Relaxed structures from a DFT study of ZnMe2 adsorbed on hydroxylated wurtzite ZnO(10-10), with 3.0 terminal OH, 3.0 bridging OH and 3.0 H2O per nm²

They can include metastable forms and reference structures, such as a clean host or a free molecule. Learned potentials proposed many of the starting structures, and made any amorphous part.

A slab (C2H38O80Zn65), relaxed in r2SCAN+rVV10 with the first 88 atoms held:
185
Lattice="12.9027 0 0 0 10.3924 0 0 0 35" pbc="T T F"
H 1.854 4.167 5.003
H 8.318 4.17 5.008
H 1.847 9.373 5
H 8.319 9.37 5.009
H 6.069 4.037 5.57
H 12.515 4.037 5.569
H 6.075 9.238 5.571
H 12.517 9.236 5.568
O 1.286 4.003 5.761
O 5.088 4.026 5.765
O 7.744 4.007 5.762
O 11.533 4.026 5.764
O 1.282 9.206 5.76
O 5.092 9.226 5.764
O 7.747 9.205 5.763
O 11.533 9.224 5.76
H 4.942 3.122 6.176
H 11.389 3.121 6.174
H 4.946 8.321 6.171
H 11.388 8.32 6.169
H 1.544 2.453 6.562
H 7.999 2.456 6.565
H 1.546 7.647 6.561
H 8.002 7.651 6.565
O 4.84 1.925 7.349
O 11.291 1.925 7.347
Zn 1.596 5.087 7.326
Zn 8.048 5.091 7.327
O 4.841 7.121 7.347
O 11.292 7.121 7.347
Zn 1.595 10.286 7.326
Zn 8.048 10.287 7.33
Zn 4.858 0.016 7.388
Zn 11.307 0.016 7.384
O 1.598 1.899 7.387
O 8.049 1.902 7.389
Zn 4.857 5.213 7.388
Zn 11.308 5.212 7.388
O 1.599 7.095 7.386
O 8.051 7.097 7.39
Zn 3.285 2.573 8.286
Zn 6.37 2.577 8.334
Zn 9.738 2.574 8.288
Zn 12.822 2.575 8.333
O 3.223 4.545 8.29
O 9.675 4.546 8.292
Zn 3.287 7.769 8.285
Zn 6.372 7.772 8.333
Zn 9.739 7.77 8.288
Zn 12.823 7.772 8.332
O 3.223 9.742 8.289
O 9.676 9.742 8.292
O 0.008 4.541 8.365
O 6.46 4.542 8.366
O 0.007 9.737 8.365
O 6.46 9.737 8.367
O 3.217 1.942 10.145
O 9.669 1.943 10.146
O 3.217 7.139 10.144
O 9.669 7.139 10.147
O 0 1.941 10.18
O 6.451 1.942 10.181
Zn 0.002 5.164 10.217
Zn 3.221 5.161 10.169
Zn 6.453 5.164 10.218
Zn 9.673 5.161 10.171
O 0 7.138 10.18
O 6.451 7.138 10.181
Zn 0.001 10.359 10.217
Zn 3.221 10.357 10.169
Zn 6.452 10.36 10.218
Zn 9.673 10.357 10.171
Zn 1.617 2.58 11.08
Zn 4.825 2.575 11.082
Zn 8.068 2.58 11.08
Zn 11.278 2.576 11.082
O 1.624 4.546 11.136
O 4.824 4.545 11.131
O 8.075 4.546 11.136
O 11.277 4.545 11.132
Zn 1.617 7.777 11.079
Zn 4.826 7.771 11.081
Zn 8.068 7.777 11.08
Zn 11.279 7.772 11.082
O 1.623 9.742 11.136
O 4.824 9.74 11.131
O 8.075 9.743 11.136
O 11.276 9.74 11.132
O 1.602 1.963 12.952
O 4.848 1.959 12.96
O 8.051 1.964 12.953
O 11.298 1.959 12.956
Zn 1.607 5.19 12.989
Zn 4.839 5.182 12.983
Zn 8.059 5.19 12.99
Zn 11.295 5.186 12.984
O 1.594 7.158 12.95
O 4.84 7.154 12.954
O 8.048 7.16 12.952
O 11.294 7.158 12.956
Zn 1.6 10.387 12.986
Zn 4.841 10.379 12.982
Zn 8.063 10.389 12.988
Zn 11.289 10.379 12.987
Zn 0.002 2.58 13.917
Zn 3.22 2.585 13.877
Zn 6.454 2.578 13.923
Zn 9.672 2.585 13.874
O 0.003 4.558 13.928
O 3.22 4.556 13.903
O 6.451 4.554 13.924
O 9.675 4.556 13.897
Zn 3.214 7.773 13.876
Zn 6.446 7.777 13.911
Zn 9.669 7.787 13.871
Zn 12.899 7.777 13.917
O 3.217 9.746 13.887
O 6.457 9.756 13.926
O 9.669 9.76 13.918
O 12.901 9.756 13.933
O 3.221 1.957 15.723
O 9.667 1.962 15.723
Zn 9.759 5.2 15.741
O 3.202 7.148 15.722
O 9.667 7.165 15.716
Zn 3.277 10.385 15.724
Zn 9.758 0.006 15.767
O 0.009 1.962 15.792
O 6.472 1.958 15.809
Zn 3.296 5.183 15.753
Zn 6.369 5.189 15.782
Zn 12.839 5.19 15.787
O 6.432 7.164 15.786
O 12.895 7.163 15.793
Zn 6.38 10.383 15.779
Zn 12.829 10.383 15.795
Zn 4.826 2.621 16.71
Zn 11.28 2.639 16.693
O 1.617 4.508 16.697
O 4.829 4.526 16.731
O 11.286 4.545 16.727
O 8.068 4.561 16.664
Zn 8.066 7.671 16.747
Zn 4.804 7.815 16.708
Zn 11.265 7.83 16.707
O 1.617 9.708 16.693
O 4.817 9.727 16.695
O 8.071 9.709 16.703
O 11.281 9.739 16.748
Zn 1.632 2.503 16.768
Zn 8.088 2.546 16.753
Zn 1.617 7.7 16.764
H 1.666 5.066 17.52
H 8.113 5.103 17.499
H 1.678 10.263 17.516
H 8.039 10.045 17.614
H 4.706 0.452 17.809
H 11.177 0.557 17.932
H 4.724 5.73 17.93
H 11.181 5.744 17.918
O 1.965 1.415 18.325
O 4.608 1.352 18.277
O 11.071 1.472 18.324
O 1.917 6.612 18.323
O 4.567 6.637 18.322
O 8.386 6.619 18.323
O 11.029 6.647 18.323
H 3.632 1.398 18.512
H 10.093 1.559 18.534
O 8.449 1.878 18.52
H 3.586 6.643 18.518
H 10.043 6.657 18.512
H 6.319 9.158 18.762
H 1.408 1.577 19.091
H 1.351 6.775 19.083
H 7.832 6.853 19.075
H 8.362 2.6 19.154
H 7.885 9.255 19.606
C 6.828 9.545 19.652
H 6.184 3.586 19.761
Zn 6.623 1.079 19.879
H 6.397 9.013 20.505
C 6.344 2.872 20.578
H 5.451 2.915 21.209
H 7.176 3.243 21.185

A slab (C2H38O80Zn65), relaxed in r2SCAN+rVV10 with the first 88 atoms held:
185
Lattice="12.9027 0 0 0 10.3924 0 0 0 35" pbc="T T F"
H 1.854 4.167 5.003
H 8.318 4.17 5.008
H 1.847 9.373 5
H 8.319 9.37 5.009
H 6.069 4.037 5.57
H 12.515 4.037 5.569
H 6.075 9.238 5.571
H 12.517 9.236 5.568
O 1.286 4.003 5.761
O 5.088 4.026 5.765
O 7.744 4.007 5.762
O 11.533 4.026 5.764
O 1.282 9.206 5.76
O 5.092 9.226 5.764
O 7.747 9.205 5.763
O 11.533 9.224 5.76
H 4.942 3.122 6.176
H 11.389 3.121 6.174
H 4.946 8.321 6.171
H 11.388 8.32 6.169
H 1.544 2.453 6.562
H 7.999 2.456 6.565
H 1.546 7.647 6.561
H 8.002 7.651 6.565
O 4.84 1.925 7.349
O 11.291 1.925 7.347
Zn 1.596 5.087 7.326
Zn 8.048 5.091 7.327
O 4.841 7.121 7.347
O 11.292 7.121 7.347
Zn 1.595 10.286 7.326
Zn 8.048 10.287 7.33
Zn 4.858 0.016 7.388
Zn 11.307 0.016 7.384
O 1.598 1.899 7.387
O 8.049 1.902 7.389
Zn 4.857 5.213 7.388
Zn 11.308 5.212 7.388
O 1.599 7.095 7.386
O 8.051 7.097 7.39
Zn 3.285 2.573 8.286
Zn 6.37 2.577 8.334
Zn 9.738 2.574 8.288
Zn 12.822 2.575 8.333
O 3.223 4.545 8.29
O 9.675 4.546 8.292
Zn 3.287 7.769 8.285
Zn 6.372 7.772 8.333
Zn 9.739 7.77 8.288
Zn 12.823 7.772 8.332
O 3.223 9.742 8.289
O 9.676 9.742 8.292
O 0.008 4.541 8.365
O 6.46 4.542 8.366
O 0.007 9.737 8.365
O 6.46 9.737 8.367
O 3.217 1.942 10.145
O 9.669 1.943 10.146
O 3.217 7.139 10.144
O 9.669 7.139 10.147
O 0 1.941 10.18
O 6.451 1.942 10.181
Zn 0.002 5.164 10.217
Zn 3.221 5.161 10.169
Zn 6.453 5.164 10.218
Zn 9.673 5.161 10.171
O 0 7.138 10.18
O 6.451 7.138 10.181
Zn 0.001 10.359 10.217
Zn 3.221 10.357 10.169
Zn 6.452 10.36 10.218
Zn 9.673 10.357 10.171
Zn 1.617 2.58 11.08
Zn 4.825 2.575 11.082
Zn 8.068 2.58 11.08
Zn 11.278 2.576 11.082
O 1.624 4.546 11.136
O 4.824 4.545 11.131
O 8.075 4.546 11.136
O 11.277 4.545 11.132
Zn 1.617 7.777 11.079
Zn 4.826 7.771 11.081
Zn 8.068 7.777 11.08
Zn 11.279 7.772 11.082
O 1.623 9.742 11.136
O 4.824 9.74 11.131
O 8.075 9.743 11.136
O 11.276 9.74 11.132
O 1.594 1.962 12.951
O 4.841 1.958 12.955
O 8.048 1.964 12.953
O 11.293 1.962 12.955
Zn 1.6 5.191 12.986
Zn 4.841 5.183 12.982
Zn 8.063 5.193 12.988
Zn 11.288 5.183 12.988
O 1.602 7.159 12.951
O 4.848 7.155 12.96
O 8.051 7.16 12.953
O 11.298 7.155 12.956
Zn 1.607 10.386 12.989
Zn 4.84 10.377 12.983
Zn 8.059 10.386 12.99
Zn 11.294 10.382 12.984
Zn 3.214 2.576 13.876
Zn 6.446 2.58 13.912
Zn 9.668 2.59 13.872
Zn 12.899 2.581 13.917
O 3.217 4.549 13.886
O 6.457 4.559 13.927
O 9.669 4.563 13.919
O 12.901 4.559 13.932
Zn 0.002 7.776 13.917
Zn 3.22 7.781 13.876
Zn 6.454 7.774 13.924
Zn 9.673 7.78 13.874
O 0.003 9.754 13.927
O 3.22 9.752 13.903
O 6.451 9.75 13.925
O 9.674 9.752 13.898
Zn 9.759 0.004 15.741
O 3.202 1.951 15.723
O 9.665 1.968 15.717
Zn 3.277 5.188 15.724
O 3.221 7.152 15.723
O 9.667 7.158 15.723
O 6.433 1.967 15.788
O 12.894 1.966 15.793
Zn 6.38 5.186 15.78
Zn 9.758 5.202 15.767
Zn 12.828 5.187 15.794
O 0.009 7.158 15.792
O 6.472 7.154 15.809
Zn 3.297 10.379 15.753
Zn 6.37 10.385 15.783
Zn 12.839 10.386 15.787
Zn 8.066 2.475 16.749
Zn 4.804 2.617 16.709
Zn 11.265 2.633 16.707
O 1.616 4.511 16.692
O 4.816 4.529 16.695
O 8.071 4.513 16.706
O 11.281 4.542 16.747
Zn 4.826 7.816 16.71
Zn 11.279 7.835 16.694
O 1.617 9.705 16.696
O 4.83 9.721 16.732
O 11.286 9.741 16.726
O 8.068 9.755 16.666
Zn 1.616 2.503 16.764
Zn 1.632 7.699 16.767
Zn 8.089 7.741 16.754
H 1.677 5.066 17.515
H 1.666 10.262 17.519
H 8.114 10.297 17.501
H 8.043 4.855 17.615
H 4.703 5.647 17.809
H 4.724 0.532 17.931
H 11.18 0.546 17.918
H 11.178 5.755 17.934
O 1.916 1.415 18.323
O 4.567 1.438 18.323
O 8.386 1.424 18.325
O 11.028 1.449 18.324
O 4.604 6.546 18.278
O 1.966 6.612 18.324
O 11.069 6.669 18.325
H 3.585 1.445 18.519
H 10.042 1.459 18.513
H 3.626 6.593 18.509
H 10.089 6.755 18.531
O 8.454 7.059 18.514
H 6.307 3.963 18.758
H 1.349 1.578 19.082
H 7.831 1.653 19.077
H 1.409 6.774 19.091
H 8.347 7.769 19.159
H 7.861 4.052 19.625
C 6.804 4.342 19.658
H 6.177 8.775 19.744
Zn 6.601 6.267 19.886
H 6.359 3.805 20.501
C 6.343 8.069 20.567
H 5.458 8.126 21.208
H 7.184 8.445 21.159

A slab (C2H38O80Zn65), relaxed in r2SCAN+rVV10 with the first 88 atoms held:
185
Lattice="12.9027 0 0 0 10.3924 0 0 0 35" pbc="T T F"
H 1.854 4.167 5.003
H 8.318 4.17 5.008
H 1.847 9.373 5
H 8.319 9.37 5.009
H 6.069 4.037 5.57
H 12.515 4.037 5.569
H 6.075 9.238 5.571
H 12.517 9.236 5.568
O 1.286 4.003 5.761
O 5.088 4.026 5.765
O 7.744 4.007 5.762
O 11.533 4.026 5.764
O 1.282 9.206 5.76
O 5.092 9.226 5.764
O 7.747 9.205 5.763
O 11.533 9.224 5.76
H 4.942 3.122 6.176
H 11.389 3.121 6.174
H 4.946 8.321 6.171
H 11.388 8.32 6.169
H 1.544 2.453 6.562
H 7.999 2.456 6.565
H 1.546 7.647 6.561
H 8.002 7.651 6.565
O 4.84 1.925 7.349
O 11.291 1.925 7.347
Zn 1.596 5.087 7.326
Zn 8.048 5.091 7.327
O 4.841 7.121 7.347
O 11.292 7.121 7.347
Zn 1.595 10.286 7.326
Zn 8.048 10.287 7.33
Zn 4.858 0.016 7.388
Zn 11.307 0.016 7.384
O 1.598 1.899 7.387
O 8.049 1.902 7.389
Zn 4.857 5.213 7.388
Zn 11.308 5.212 7.388
O 1.599 7.095 7.386
O 8.051 7.097 7.39
Zn 3.285 2.573 8.286
Zn 6.37 2.577 8.334
Zn 9.738 2.574 8.288
Zn 12.822 2.575 8.333
O 3.223 4.545 8.29
O 9.675 4.546 8.292
Zn 3.287 7.769 8.285
Zn 6.372 7.772 8.333
Zn 9.739 7.77 8.288
Zn 12.823 7.772 8.332
O 3.223 9.742 8.289
O 9.676 9.742 8.292
O 0.008 4.541 8.365
O 6.46 4.542 8.366
O 0.007 9.737 8.365
O 6.46 9.737 8.367
O 3.217 1.942 10.145
O 9.669 1.943 10.146
O 3.217 7.139 10.144
O 9.669 7.139 10.147
O 0 1.941 10.18
O 6.451 1.942 10.181
Zn 0.002 5.164 10.217
Zn 3.221 5.161 10.169
Zn 6.453 5.164 10.218
Zn 9.673 5.161 10.171
O 0 7.138 10.18
O 6.451 7.138 10.181
Zn 0.001 10.359 10.217
Zn 3.221 10.357 10.169
Zn 6.452 10.36 10.218
Zn 9.673 10.357 10.171
Zn 1.617 2.58 11.08
Zn 4.825 2.575 11.082
Zn 8.068 2.58 11.08
Zn 11.278 2.576 11.082
O 1.624 4.546 11.136
O 4.824 4.545 11.131
O 8.075 4.546 11.136
O 11.277 4.545 11.132
Zn 1.617 7.777 11.079
Zn 4.826 7.771 11.081
Zn 8.068 7.777 11.08
Zn 11.279 7.772 11.082
O 1.623 9.742 11.136
O 4.824 9.74 11.131
O 8.075 9.743 11.136
O 11.276 9.74 11.132
O 8.051 7.155 12.943
O 11.29 7.152 12.946
O 1.609 1.962 12.953
O 4.833 1.958 12.957
O 8.047 1.964 12.952
O 11.294 1.959 12.955
Zn 1.616 5.19 12.99
Zn 4.832 5.187 12.986
Zn 8.055 5.188 12.987
Zn 11.291 5.181 12.981
O 1.618 7.16 12.957
O 4.826 7.161 12.967
Zn 1.621 10.385 12.992
Zn 4.829 10.376 12.987
Zn 8.06 10.389 12.987
Zn 11.291 10.382 12.983
Zn 0.003 2.569 13.915
Zn 3.218 2.595 13.888
Zn 6.444 2.574 13.913
Zn 9.668 2.579 13.875
O 0.004 4.545 13.906
O 3.222 4.572 13.937
O 6.446 4.551 13.92
O 9.67 4.551 13.893
Zn -0.001 7.787 13.881
Zn 3.215 7.766 13.931
Zn 6.452 7.786 13.892
Zn 9.668 7.78 13.866
O 3.222 9.74 13.925
O 0.006 9.762 13.919
O 6.451 9.763 13.923
O 9.672 9.752 13.901
O 3.216 1.971 15.734
O 9.66 1.958 15.723
Zn 9.746 5.184 15.736
O 9.664 7.146 15.707
O 12.886 7.155 15.735
Zn 9.751 10.386 15.749
Zn 3.3 0.005 15.768
Zn 6.39 0.002 15.783
O 6.443 1.975 15.795
O 12.901 1.958 15.793
Zn 3.289 5.184 15.799
Zn 6.391 5.184 15.771
Zn 12.829 5.189 15.751
O 3.206 7.157 15.818
O 6.47 7.154 15.752
Zn 12.837 10.378 15.785
Zn 4.818 2.639 16.719
Zn 11.269 2.625 16.7
O 1.599 4.495 16.69
O 8.07 4.515 16.687
O 11.286 4.537 16.714
Zn 4.86 7.844 16.681
Zn 11.268 7.824 16.658
O 1.62 9.708 16.696
O 4.843 9.744 16.735
O 8.069 9.702 16.686
O 11.285 9.73 16.725
Zn 1.617 2.491 16.782
Zn 8.074 2.51 16.763
O 4.844 4.557 16.764
Zn 1.576 7.712 16.778
Zn 8.078 7.691 16.754
H 1.525 5.024 17.522
H 8.142 5.084 17.503
H 1.658 10.256 17.528
H 8.119 10.254 17.512
H 11.198 5.701 17.838
H 11.184 0.542 17.922
H 4.754 0.553 17.935
H 4.969 5.699 17.885
O 1.944 1.377 18.315
O 8.374 1.416 18.319
O 11.027 1.447 18.32
O 4.587 1.455 18.334
O 5.137 6.624 18.275
O 8.448 6.613 18.307
O 11.101 6.607 18.281
O 1.284 6.633 18.35
H 3.595 1.444 18.504
H 10.044 1.453 18.511
H 10.129 6.642 18.52
H 0.353 6.648 18.614
H 7.827 6.729 19.031
H 4.537 6.787 19.031
H 1.48 1.628 19.12
H 7.808 1.578 19.079
H 3.399 8.562 19.457
H 2.758 3.682 19.556
H 1.073 4.058 19.94
Zn 2.511 6.16 20.011
C 2.112 4.268 20.22
C 3.368 7.9 20.331
H 4.353 7.916 20.805
H 2.687 8.383 21.042
H 2.273 3.891 21.231
